Relaxed structures from a DFT study of CH2CHCHC adsorbed on Si-terminated tetragonal WSi2(112)

They can include metastable forms and reference structures, such as a clean host or a free molecule. Learned potentials proposed many of the starting structures, and made any amorphous part.

A slab (C4H4Si60W24), relaxed in rev-vdW-DF2 with the first 48 atoms held:
92
Lattice="12.8777 0 0 -3.2607 9.6582 0 0 0 25" pbc="T T F"
Si 3.079 3.092 6
Si 9.518 3.092 6
Si -0.154 6.311 6
Si 6.285 6.311 6
Si 3.051 9.531 6
Si 9.49 9.531 6
Si 5.51 2.3 6.67
Si 11.949 2.3 6.67
Si 2.276 5.519 6.67
Si 8.715 5.519 6.67
Si -0.957 8.739 6.67
Si 5.482 8.739 6.67
W 1.479 1.485 7.322
W 7.918 1.485 7.322
W 4.685 4.705 7.322
W 11.124 4.705 7.322
W 1.451 7.924 7.322
W 7.89 7.924 7.322
Si 3.887 0.671 7.973
Si 10.326 0.671 7.973
Si 0.654 3.89 7.973
Si 7.093 3.89 7.973
Si 3.86 7.109 7.973
Si 10.299 7.109 7.973
Si 3.085 3.098 8.643
Si 9.524 3.098 8.643
Si -0.148 6.317 8.643
Si 6.29 6.317 8.643
Si 3.057 9.537 8.643
Si 9.496 9.537 8.643
W 5.493 2.283 9.294
W 11.932 2.283 9.294
W 2.26 5.503 9.294
W 8.699 5.503 9.294
W -0.973 8.722 9.294
W 5.465 8.722 9.294
Si 1.462 1.468 9.946
Si 7.901 1.468 9.946
Si 4.668 4.688 9.946
Si 11.107 4.688 9.946
Si 1.435 7.907 9.946
Si 7.874 7.907 9.946
Si 3.893 0.676 10.616
Si 10.332 0.676 10.616
Si 0.66 3.896 10.616
Si 7.099 3.896 10.616
Si 3.866 7.115 10.616
Si 10.304 7.115 10.616
W 3.073 3.088 11.278
W 9.511 3.088 11.271
W -0.148 6.307 11.279
W 6.282 6.316 11.278
W 3.045 9.529 11.27
W 9.5 9.536 11.313
Si 5.504 2.301 11.877
Si 11.942 2.303 11.884
Si 2.273 5.509 11.881
Si 8.716 5.512 11.874
Si -0.964 8.736 11.938
Si 5.478 8.733 11.882
Si 1.477 1.497 12.741
Si 1.459 7.912 12.664
Si 7.871 1.468 12.756
Si 4.66 4.683 12.757
Si 11.073 4.716 12.754
Si 7.843 7.904 12.756
W 3.92 0.7 13.186
W 10.332 0.708 13.181
W 0.673 3.932 13.188
W 7.122 3.92 13.183
W 3.887 7.143 13.191
W 10.315 7.126 13.157
Si 3.057 3.08 13.894
Si 9.453 3.125 13.882
Si -0.185 6.303 13.907
Si 6.25 6.301 13.885
Si 2.993 9.521 13.887
Si 9.375 9.635 13.894
Si 5.509 2.41 14.37
Si 11.782 2.567 14.391
Si 2.322 5.564 14.387
Si 5.382 8.947 14.396
Si 8.613 5.775 14.49
Si -0.75 8.632 14.477
C -2.565 8.424 14.981
C 8.839 5.852 16.375
C 9.813 8.259 16.357
H 9.643 5.125 16.607
H 7.935 5.463 16.873
C 9.192 7.206 16.933
H -2.907 9.126 17.012
H 8.923 7.34 17.986

A slab (C4H4Si60W24), relaxed in rev-vdW-DF2 with the first 48 atoms held:
92
Lattice="12.8777 0 0 -3.2607 9.6582 0 0 0 25" pbc="T T F"
Si 3.079 3.092 6
Si 9.518 3.092 6
Si -0.154 6.311 6
Si 6.285 6.311 6
Si 3.051 9.531 6
Si 9.49 9.531 6
Si 5.51 2.3 6.67
Si 11.949 2.3 6.67
Si 2.276 5.519 6.67
Si 8.715 5.519 6.67
Si -0.957 8.739 6.67
Si 5.482 8.739 6.67
W 1.479 1.485 7.322
W 7.918 1.485 7.322
W 4.685 4.705 7.322
W 11.124 4.705 7.322
W 1.451 7.924 7.322
W 7.89 7.924 7.322
Si 3.887 0.671 7.973
Si 10.326 0.671 7.973
Si 0.654 3.89 7.973
Si 7.093 3.89 7.973
Si 3.86 7.109 7.973
Si 10.299 7.109 7.973
Si 3.085 3.098 8.643
Si 9.524 3.098 8.643
Si -0.148 6.317 8.643
Si 6.29 6.317 8.643
Si 3.057 9.537 8.643
Si 9.496 9.537 8.643
W 5.493 2.283 9.294
W 11.932 2.283 9.294
W 2.26 5.503 9.294
W 8.699 5.503 9.294
W -0.973 8.722 9.294
W 5.465 8.722 9.294
Si 1.462 1.468 9.946
Si 7.901 1.468 9.946
Si 4.668 4.688 9.946
Si 11.107 4.688 9.946
Si 1.435 7.907 9.946
Si 7.874 7.907 9.946
Si 3.893 0.676 10.616
Si 10.332 0.676 10.616
Si 0.66 3.896 10.616
Si 7.099 3.896 10.616
Si 3.866 7.115 10.616
Si 10.304 7.115 10.616
W 3.075 3.077 11.264
W 9.522 3.098 11.275
W -0.144 6.321 11.319
W 6.282 6.304 11.266
W 3.042 9.534 11.271
W 9.482 9.534 11.271
Si 5.513 2.286 11.877
Si 11.944 2.303 11.866
Si 2.272 5.505 11.924
Si 8.711 5.514 11.879
Si -0.967 8.744 11.886
Si 5.477 8.741 11.87
Si 1.447 1.488 12.719
Si 4.664 4.672 12.72
Si 1.478 7.94 12.694
Si 7.833 7.906 12.746
Si 7.884 1.468 12.777
Si 11.07 4.684 12.759
W 3.908 0.701 13.186
W 10.357 0.696 13.186
W 0.686 3.904 13.219
W 7.127 3.923 13.178
W 3.895 7.125 13.172
W 10.293 7.161 13.175
Si 3.064 3.106 13.871
Si 9.475 3.103 13.892
Si 6.217 6.294 13.885
Si -0.326 6.428 13.87
Si 3.009 9.522 13.888
Si 9.434 9.537 13.875
Si 11.908 2.399 14.348
Si 5.431 2.498 14.377
Si 8.58 5.765 14.391
Si 5.422 8.865 14.36
Si -1.128 9.029 14.408
Si 2.615 5.559 14.722
C 0.739 5.444 14.943
C 0.502 5.038 16.333
C 2.932 5.201 16.59
H -0.517 4.833 16.68
H 3.682 4.421 16.8
H 3.338 6.139 17.017
C 1.574 4.888 17.144
H 1.464 4.533 18.173
